Relaxed structures: amorphous Mo55B17Ta17Co11

A learned potential made each cell by melting and quenching, and DFT then relaxed it at 0 K.

A cell of the glass, with its volume free (B16Co11Mo54Ta17), relaxed in r2SCAN:
98
Lattice="11.1551 0 0 0 11.1551 0 0 0 11.1551" pbc="T T T"
Ta 8.458 3.425 0.403
Mo 3.266 3.649 0.643
B 2.256 5.639 0.651
Ta 2.11 7.974 0.847
Mo 9.776 10.801 0.765
Ta 9.347 5.916 1.084
Ta 0.443 4.122 1.223
Mo 3.245 10.317 1.186
Ta 6.902 7.321 1.313
B 5.574 3.537 1.401
Mo 4.427 5.948 1.506
Ta 6.478 10.433 1.504
Mo 1.447 1.397 1.601
Mo 4.274 1.531 1.811
Mo 9.054 8.651 2.049
Co 6.927 4.875 2.103
Ta 9.892 1.776 2.229
Co 0.034 7.181 2.426
Mo 0.382 9.848 2.393
Mo 6.907 1.827 2.685
B 2.36 3.318 2.658
Ta 4.49 8.358 2.657
Co 9.171 3.984 2.86
Ta 2.166 5.737 2.939
B 10.698 5.262 3.159
B 2.292 11.048 3.177
Mo 4.529 3.98 3.314
Mo 7.109 9.151 3.727
Mo 4.564 10.892 3.705
Mo 9.115 10.859 3.707
Co 2.742 1.789 3.846
Mo 0.463 3.298 3.905
Ta 8.692 6.491 3.869
Co 0.483 0.796 3.973
Mo 2.016 8.596 4.041
Mo 5.98 6.566 4.128
Ta 7.143 3.929 4.331
Co 10.156 8.48 4.465
B 11.11 10.257 4.823
Mo 9.254 1.896 5.032
Mo 0.413 6.343 4.985
Mo 4.916 1.994 5.095
Mo 2.658 3.982 5.16
Mo 3.532 6.71 5.164
B 1.627 1.901 5.434
Mo 9.765 4.457 5.477
Mo 2.385 10.879 5.541
Ta 4.87 9.057 5.551
Mo 6.779 0.153 5.678
Mo 7.656 8.073 5.937
Mo 5.181 4.795 6.074
B 9.648 6.907 6.056
Mo 9.102 10.13 6.282
B 5.714 7.018 6.486
B 2.701 8.828 6.48
Mo 0.065 0.792 6.599
Mo 7.378 2.674 6.575
Mo 0.359 9.055 6.637
Mo 0.642 3.424 6.788
Co 1.722 7.033 6.839
Ta 7.788 5.486 6.957
B 8.967 0.981 7.169
B 5.317 1.392 7.155
Mo 2.874 1.943 7.403
Mo 3.041 4.907 7.552
Mo 4.173 10.648 7.718
Mo 10.716 5.785 7.777
Mo 3.978 7.638 7.915
Mo 6.464 9.23 7.971
Mo 5.514 3.399 8.084
Co 1.661 10.717 8.195
Ta 9.301 8.034 8.273
Mo 7.111 0.607 8.404
Ta 9.691 2.847 8.406
B 0.8 1.584 8.646
B 1.592 6.142 8.637
B 4.752 1.405 8.812
Mo 6.335 6.886 8.86
Mo 10.138 10.985 8.94
Mo 1.085 8.301 9.031
Co 7.465 3.55 9.254
Mo 1.279 3.792 9.393
Co 3.764 3.506 9.499
Mo 8.669 5.72 9.63
Co 3.159 9.419 9.764
Mo 3.38 6.087 9.964
Mo 2.836 1.238 10.101
B 10.34 4.307 10.328
Ta 7.779 9.326 10.326
Mo 5.23 10.843 10.316
Mo 0.482 6.202 10.56
Mo 8.063 0.996 10.729
Mo 10.942 1.988 10.707
Ta 5.919 4.963 10.693
Mo 1.058 10.543 10.671
Mo 5.711 2.165 10.774
Mo 4.982 8.25 10.844
Mo 10.482 8.444 11.019

A cell of the glass, with its volume free (B18Co11Mo56Ta17), relaxed in r2SCAN:
102
Lattice="11.2861 0 0 0 11.2861 0 0 0 11.2861" pbc="T T T"
Ta 0.054 0.898 0.03
Ta 8.69 8.639 0.019
Ta 10.399 3.638 0.059
Ta 4.384 5.772 0.178
Mo 7.213 4.21 0.394
B 9.235 10.924 0.381
Mo 4.978 2.974 0.786
Mo 4.462 11.137 0.935
Co 1.412 7.633 1.05
Mo 2.352 3.902 1.227
Mo 10.827 9.682 1.238
Mo 7.088 6.705 1.328
Co 10.237 7.071 1.33
B 8.788 3.043 1.604
Mo 3.49 8.57 1.676
Mo 6.102 9.285 1.72
Co 9.149 5.13 1.781
B 1.513 1.898 1.913
Mo 6.883 1.726 2.07
B 5.025 7.002 2.073
Co 8.305 10.77 2.059
Ta 1.686 10.889 2.211
Mo 10.39 1.54 2.456
Mo 0.701 5.394 2.5
B 10.437 3.814 2.634
Ta 5.198 4.627 2.744
Mo 3.765 1.728 2.794
B 0.845 3.17 2.912
Ta 8.653 8.44 3.136
Mo 0.453 8.101 3.185
Mo 3.153 6.572 3.334
Mo 7.403 5.732 3.688
Ta 8.543 3.315 3.807
Mo 5.974 11.102 3.793
Mo 3.595 10.175 3.945
Mo 10.46 10.531 3.863
Ta 5.694 8.035 4.113
Mo 9.921 5.983 4.155
Mo 1.337 1.202 4.416
Ta 2.852 3.9 4.354
Mo 8.312 0.682 4.47
B 10.439 1.518 4.918
Ta 6.058 2.806 4.866
Mo 11.133 3.813 4.944
Mo 1.43 9.393 5.096
Mo 1.141 6.355 5.165
Mo 5.41 5.717 5.524
Mo 4.255 1.176 5.593
Mo 10.288 8.418 5.578
Mo 7.788 9.705 5.627
Mo 7.93 7.139 5.91
B 6.501 0.425 5.991
B 3.195 5.723 5.962
Mo 3.591 8.031 5.953
Co 5.166 10.064 6.009
B 2.506 2.386 6.205
Mo 8.212 4.629 6.251
Mo 9.04 2.34 6.549
Ta 10.583 11.021 6.544
Co 4.13 3.697 6.637
Mo 2.365 11.22 6.635
Mo 0.42 2.109 6.991
B 6.048 4.185 7.036
Mo 10.468 6.406 7.088
Mo 1.676 4.416 7.153
Co 8.308 0.265 7.283
Mo 5.933 8.078 7.438
Mo 6.126 2.037 7.561
B 6.667 5.742 7.615
Mo 1.751 7.02 7.667
Co 0.117 9.084 7.882
Mo 4.329 5.946 8.018
B 8.384 5.953 8.116
B 3.8 8.049 8.21
Ta 8.789 8.428 8.17
Mo 6.42 10.578 8.195
Mo 10.442 4.253 8.282
Co 2.419 9.394 8.318
Mo 3.165 2.239 8.413
Mo 1.093 0.36 8.893
Co 9.992 1.84 8.989
B 7.874 1.097 9.096
Ta 7.949 3.643 9.053
Mo 4.06 11.19 9.061
Mo 5.235 4 9.293
Co 2.674 4.924 9.494
B 6.893 8.769 9.481
Ta 9.783 10.63 9.492
Mo 1.129 2.996 9.757
Mo 6.745 6.515 9.778
Mo 5.83 1.616 10.132
Mo 2.666 7.37 10.114
Mo 11.204 8.049 10.077
Mo 4.689 8.918 10.125
Ta 9.334 6.041 10.255
B 3.434 3.421 10.489
Ta 1.924 9.896 10.826
Mo 6.979 10.699 10.844
Mo 0.84 5.672 10.967
B 6.49 8.308 11.116
Mo 2.761 1.393 11.244
Mo 8.535 1.623 11.192

A cell of the glass, with its volume free (B16Co11Mo54Ta17), relaxed in r2SCAN:
98
Lattice="11.1726 0 0 0 11.1726 0 0 0 11.1726" pbc="T T T"
Mo 10.953 3.353 0.135
Co 9.298 10.867 0.239
Mo 5.597 1.781 0.3
Mo 8.24 2.189 0.802
B 10.769 5.643 0.768
Mo 1.241 7.383 0.825
Mo 0.981 0.619 0.924
B 10.217 1.422 0.935
Mo 3.868 8.263 1.099
Mo 3.301 5.398 1.179
Mo 10.965 9.351 1.411
Mo 3.703 0.274 1.523
B 6.068 8.354 1.629
Mo 6.565 4.313 1.678
Mo 7.858 6.9 1.945
Co 0.957 4.993 1.959
Ta 7.1 10.536 2.114
Mo 4.354 3.279 2.22
Mo 9.354 4.411 2.274
Co 2.096 9.586 2.357
Mo 1.914 2.812 2.473
Mo 9.662 0.053 2.61
Mo 10.356 6.948 2.749
B 8.948 8.914 2.665
Mo 10.694 2.433 2.996
Ta 5.155 6.437 2.951
Mo 2.217 7.235 3.246
Mo 5.384 1.14 3.36
Ta 4.61 9.413 3.484
Mo 1.28 0.354 3.553
Mo 7.917 2.185 3.559
B 6.06 3.372 3.913
Mo 2.783 4.858 4.051
Mo 7.092 8.145 4.055
B 8.609 9.87 4.101
Mo 7.679 5.252 4.17
Mo 10.791 8.985 4.17
Mo 0.052 5.057 4.256
Mo 3.598 2.323 4.766
Mo 6.777 10.945 4.962
Co 5.166 4.631 5.098
Mo 2.384 9.236 5.112
Ta 10.189 0.354 5.228
Mo 9.291 3.461 5.31
B 6.088 6.371 5.358
Mo 3.834 6.904 5.419
Ta 1.009 2.939 5.586
Co 4.191 11.104 5.561
Co 1.762 0.402 5.794
Ta 9.745 6.698 5.844
Mo 5.821 2.206 6.075
Mo 8.291 9.468 6.33
Mo 1.333 6.216 6.368
Mo 5.184 8.822 6.36
B 10.882 4.658 6.533
Co 7.461 7.107 6.515
Mo 0.376 9.056 6.739
Mo 3.424 4.352 6.801
Ta 8.276 1.159 6.916
Ta 7.358 4.36 6.996
B 2.601 8.038 7.076
Ta 3.062 1.667 7.476
B 9.892 10.532 7.541
Mo 0.348 0.82 7.635
Ta 5.408 6.09 7.771
B 3.1 6.445 7.775
Ta 5.603 11.008 7.774
Mo 9.914 3.059 7.891
Ta 2.689 10.18 7.982
Mo 1.295 3.75 8.237
Mo 9.49 8.268 8.255
Mo 10.626 5.717 8.507
Co 6.614 8.552 8.561
Ta 4.87 3.053 8.809
B 8.699 4.51 8.906
Mo 7.864 6.508 8.928
Mo 1.41 7.592 9.01
Mo 4.134 8.131 9.019
Mo 8.165 10.448 9.082
Mo 7.181 1.677 9.232
Co 3.761 5.223 9.601
Mo 0.006 9.861 9.644
Co 4.081 0.521 9.738
Co 1.564 0.953 9.669
Mo 10.03 1.258 9.805
B 8.889 3.216 10.031
Mo 6.709 4.223 10.037
Mo 1.303 5.273 10.435
B 3.054 6.96 10.621
Mo 10.272 7.429 10.621
Mo 2.394 9.877 10.796
Ta 5.581 9.905 10.763
Ta 2.828 2.654 10.914
Ta 5.653 6.586 11.042
B 7.375 0.198 11.094
B 4.777 4.068 11.147
Mo 8.73 5.326 11.104
Ta 7.989 8.624 11.059

A cell of the glass, with its volume free (B18Co11Mo56Ta17), relaxed in r2SCAN:
102
Lattice="11.2704 0 0 0 11.2704 0 0 0 11.2704" pbc="T T T"
B 6.973 1.954 0.15
Mo 9.463 4.613 0.151
Mo 5.828 0.043 0.31
B 3.855 10.432 0.317
Mo 3.668 4.032 0.502
Mo 6.693 4.138 0.575
Ta 6.122 6.902 0.893
Mo 9.011 7.005 0.886
Ta 0.543 6.994 0.958
B 10.846 2.991 1.093
Ta 7.827 9.5 1.104
B 1.707 4.921 1.217
Co 3.039 6.49 1.375
B 1.495 0.357 1.482
Co 10.86 1.049 1.483
Mo 2.271 9.358 1.54
Mo 10.791 9.698 1.583
Mo 5.209 2.299 1.673
Co 5.151 9.392 1.763
Ta 8.608 2.562 1.881
Mo 1.692 2.611 1.975
B 9.158 0.191 2.079
Mo 3.663 0.314 2.375
Mo 10.968 4.836 2.403
Co 4.959 4.962 2.382
Co 7.995 5.346 2.463
Mo 6.925 0.317 2.749
B 10.747 2.605 2.881
Mo 4.286 7.386 3.085
Mo 7.374 8.124 3.263
Co 9.121 9.92 3.253
Mo 2.386 5.126 3.393
B 6.248 6.151 3.417
Mo 9.857 7.061 3.512
Mo 1.044 7.871 3.538
B 5.578 9.906 3.639
Mo 0.792 11.005 3.565
Ta 6.608 3.634 3.835
Ta 3.702 2.942 3.987
Mo 3.313 9.686 4.085
Mo 9.66 0.972 4.226
Ta 9.475 4.15 4.606
Mo 5.131 0.882 4.794
Co 7.695 5.993 4.845
Ta 0.593 2.705 4.894
Co 0.542 5.609 5.034
Mo 4.898 5.244 5.059
Mo 7.173 10.312 5.146
Ta 5.674 7.945 5.188
Mo 9.879 9.152 5.274
Mo 2.338 0.729 5.403
Mo 7.54 1.829 5.507
Ta 2.892 7.11 5.559
B 8.006 7.954 5.731
Mo 1.376 9.226 5.906
Ta 2.448 4.188 6.222
Mo 11.238 0.152 6.319
Mo 9.994 6.702 6.311
Mo 4.202 10.138 6.51
Mo 5.515 3.418 6.95
Mo 8.023 4.181 6.988
Mo 8.753 10.776 7.018
Mo 9.59 2.11 7.155
Mo 6.808 6.474 7.184
B 4.782 8.018 7.222
Co 6.433 9.284 7.341
Mo 11.08 4.317 7.384
Mo 6.373 0.724 7.585
Ta 3.738 1.481 7.589
Mo 1.294 6.534 7.596
Mo 4.091 5.935 7.666
Mo 0.979 2.007 8.015
B 9.099 5.778 8.042
Mo 8.618 8.103 8.085
Ta 11.101 9.02 8.066
Mo 1.88 10.873 8.304
Mo 2.933 8.496 8.358
Co 10.31 0.079 8.895
B 8.431 0.907 8.872
Ta 2.915 3.724 8.973
B 9.481 4.361 9.041
Mo 5.642 7.668 9.269
Mo 4.775 10.528 9.326
Mo 7.743 2.976 9.511
Ta 10.719 6.412 9.515
Mo 7.534 10.068 9.501
Mo 5.376 4.941 9.591
B 6.926 0.932 9.829
Mo 7.775 5.882 9.797
Mo 5.144 2.285 9.96
Mo 10.308 2.292 10.199
Ta 2.536 6.143 10.206
Co 1.223 8.538 10.221
B 2.655 10.06 10.338
Mo 9.85 8.958 10.517
Mo 0.734 4.134 10.633
B 7.576 8.025 10.554
Mo 0.494 10.917 10.733
Ta 2.877 1.171 10.831
Mo 3.862 8.249 11.013
B 6.06 9.052 10.977
Mo 8.768 0.508 11.191

A cell of the glass, with its volume free (B16Co11Mo54Ta17), relaxed in r2SCAN:
98
Lattice="11.1489 0 0 0 11.1489 0 0 0 11.1489" pbc="T T T"
Co 2.332 1.936 0.091
B 0.257 2.521 0.234
Mo 4.188 3.869 0.218
Mo 3.668 6.731 0.298
Mo 2.126 9.007 0.524
Mo 5 9.815 0.635
Mo 0.284 0.303 0.661
Mo 8.299 0.4 0.941
Ta 10.347 8.917 0.867
Mo 5.943 7.517 1.617
Mo 2.882 0.207 1.772
Mo 7.815 4.959 1.781
Mo 10.474 5.98 1.834
Ta 9.816 2.764 1.88
B 1.087 7.503 1.881
B 5.35 0.485 2.111
Co 6.299 2.457 2.079
Mo 2.092 5.322 2.1
Mo 1.369 2.681 2.235
Mo 8.313 7.916 2.356
Mo 3.914 2.556 2.525
Mo 4.841 5.211 2.511
Co 3.223 7.6 2.68
Mo 9.82 10.974 2.95
B 0.752 0.651 2.978
Mo 1.273 9.539 3.024
Mo 7.089 10.066 3.054
B 6.94 6.293 3.321
Mo 4.396 9.753 3.26
Co 8.132 1.884 3.478
Co 0.031 4.364 3.553
Mo 9.237 5.951 4.022
B 3.308 6.076 4.046
Co 5.71 0.806 4.115
B 9.206 3.656 4.139
Mo 10.093 8.671 4.121
Mo 1.087 6.803 4.154
Ta 6.787 4.103 4.263
Mo 2.526 0.971 4.39
Mo 2.436 3.977 4.481
Mo 5.265 7.256 4.509
Mo 10.918 2.147 4.583
B 4.438 4.968 4.915
B 7.156 6.201 5.035
B 4.207 10.985 5.044
B 6.976 1.959 5.168
Mo 2.745 9.141 5.201
Mo 0.289 10.739 5.23
Mo 8.354 11.055 5.201
Mo 4.845 2.72 5.566
Mo 7.954 8.113 5.583
Co 8.703 2.574 5.822
B 10.206 7.004 5.839
Mo 0.37 5.013 5.946
Ta 5.808 9.716 5.934
Mo 3.103 6.35 6.296
Ta 8.691 5.055 6.379
Mo 1.414 2.328 6.578
B 6.932 3.262 6.667
Mo 1.018 7.88 6.696
Ta 5.821 5.351 6.771
Mo 10.08 0.886 6.983
Co 3.367 3.978 6.97
Ta 3.871 0.631 7.053
Mo 6.664 0.963 7.069
Mo 9.995 9.124 7.133
Co 5.18 7.699 7.285
Co 10.276 3.588 7.639
Mo 1.302 10.848 7.693
Mo 3.28 9.145 7.799
Mo 7.868 10.014 8.042
Ta 7.772 7.394 8.191
Mo 10.356 6.436 8.293
Mo 1.254 4.768 8.393
Mo 5.582 2.921 8.646
Ta 8.55 2.183 8.662
Mo 7.722 4.799 8.741
Ta 2.994 2.438 8.94
Mo 4.178 5.183 9.029
Ta 5.341 10.345 9.023
Mo 2.439 7.154 9.107
Mo 0.339 1.965 9.268
Mo 0.597 9.074 9.361
B 9.495 8.488 9.548
Mo 9.818 10.85 9.683
Mo 5.593 7.544 9.785
Co 7.109 0.639 9.887
Mo 2.699 10.965 9.999
B 3.745 8.848 10.095
Ta 10.026 4.194 10.329
B 9.755 1.824 10.844
Mo 1.655 4.288 10.848
Ta 0.5 6.692 10.849
Mo 6.233 5.288 10.899
Ta 8.571 6.662 10.857
Ta 7.579 9.252 10.859
Ta 4.901 1.298 11.123
Ta 7.406 2.862 11.146

A cell of the glass, with its volume free (B18Co11Mo56Ta17), relaxed in r2SCAN:
102
Lattice="11.2735 0 0 0 11.2735 0 0 0 11.2735" pbc="T T T"
Mo 8.979 3.895 0.085
B 10.81 2.433 0.195
Mo 4.687 6.209 0.271
B 4.202 10.418 0.34
Co 3.659 1.08 0.454
Mo 6.247 11.071 0.916
Mo 1.84 2.994 0.971
Mo 4.531 3.765 1.117
Mo 0.701 0.429 1.174
Mo 3.566 8.286 1.353
Mo 7.251 2.629 1.464
Mo 6.145 8.206 1.516
Mo 0.856 8.739 1.476
Co 9.943 5.51 1.573
Ta 1.912 5.915 1.738
Mo 9.009 7.789 1.843
Mo 9.793 10.587 1.856
Ta 7.097 5.4 1.969
Co 9.97 2.004 2.068
B 2.953 1.53 2.312
Mo 3.251 10.577 2.427
B 9.056 3.793 2.534
Co 7.674 9.837 2.529
Ta 5.26 1.618 2.845
Mo 0.275 4.338 3.046
B 5.585 4.026 3.188
Mo 4.602 6.115 3.17
Mo 3.154 3.541 3.316
B 4.701 8.555 3.345
Mo 1.031 1.648 3.428
Mo 11.162 7.241 3.427
Co 8.091 0.703 3.481
Mo 0.767 10.19 3.668
Mo 2.469 8.096 3.816
B 10.257 0.54 3.912
Ta 7.081 7.698 3.9
Mo 5.805 10.512 3.904
Mo 7.508 3.119 4.15
Ta 9.123 5.509 4.055
Mo 9.599 9.646 4.371
B 3.776 9.835 4.521
Ta 10.182 2.821 4.705
Ta 2.417 5.658 4.785
Ta 3.253 0.839 4.851
Mo 6.527 5.375 5.176
Mo 4.704 3.571 5.301
Mo 1.586 3.208 5.598
Mo 4.678 8.079 5.554
Mo 0.361 8.431 5.811
Mo 6.276 1.343 5.887
Mo 11.206 5.555 5.899
Ta 7.345 9.64 5.867
Ta 0.362 0.216 5.954
Ta 8.801 0.741 5.966
Co 2.431 9.665 5.964
Ta 9.038 7.21 6.281
B 6.683 7.343 6.255
Co 2.305 7.223 6.542
Mo 8.643 3.934 6.667
Mo 4.821 10.572 6.675
B 10.319 2.097 7.03
B 10.976 3.687 7.074
B 2.602 11.264 7.134
Mo 4.734 6.115 7.169
Mo 3.957 1.91 7.276
Co 3.221 4.226 7.274
Mo 9.776 9.504 7.29
Mo 1.411 1.936 7.845
Mo 5.849 3.734 7.898
Mo 7.304 5.904 7.989
Mo 6.406 8.371 8.2
B 5.692 0.753 8.338
Mo 1.203 4.882 8.344
B 2.58 6.621 8.341
Mo 0.381 7.608 8.345
Ta 3.433 8.797 8.272
Co 1.17 10.283 8.295
Mo 7.763 1.988 8.531
Ta 10.221 0.34 8.576
Mo 9.91 5.537 8.572
Mo 7.511 10.692 8.599
B 5.338 10.282 8.771
Co 9.018 7.929 8.945
Mo 10.274 2.975 9.15
B 8.234 4.105 9.106
Mo 3.574 0.227 9.241
Co 3.812 5.436 9.337
B 5.545 6.51 9.435
Ta 3.281 3.05 9.8
Mo 1.024 1.248 10.176
Mo 6.359 4.279 10.394
Mo 5.112 8.773 10.446
Mo 5.872 1.693 10.496
Mo 2.098 7.159 10.453
Mo 10.806 9.685 10.479
Mo 7.493 6.76 10.658
Mo 2.177 9.952 10.814
Mo 0.468 4.527 10.904
Ta 10.528 7.004 10.949
Mo 8.158 9.316 10.939
Ta 8.984 0.886 11.11
B 2.774 4.931 11.083
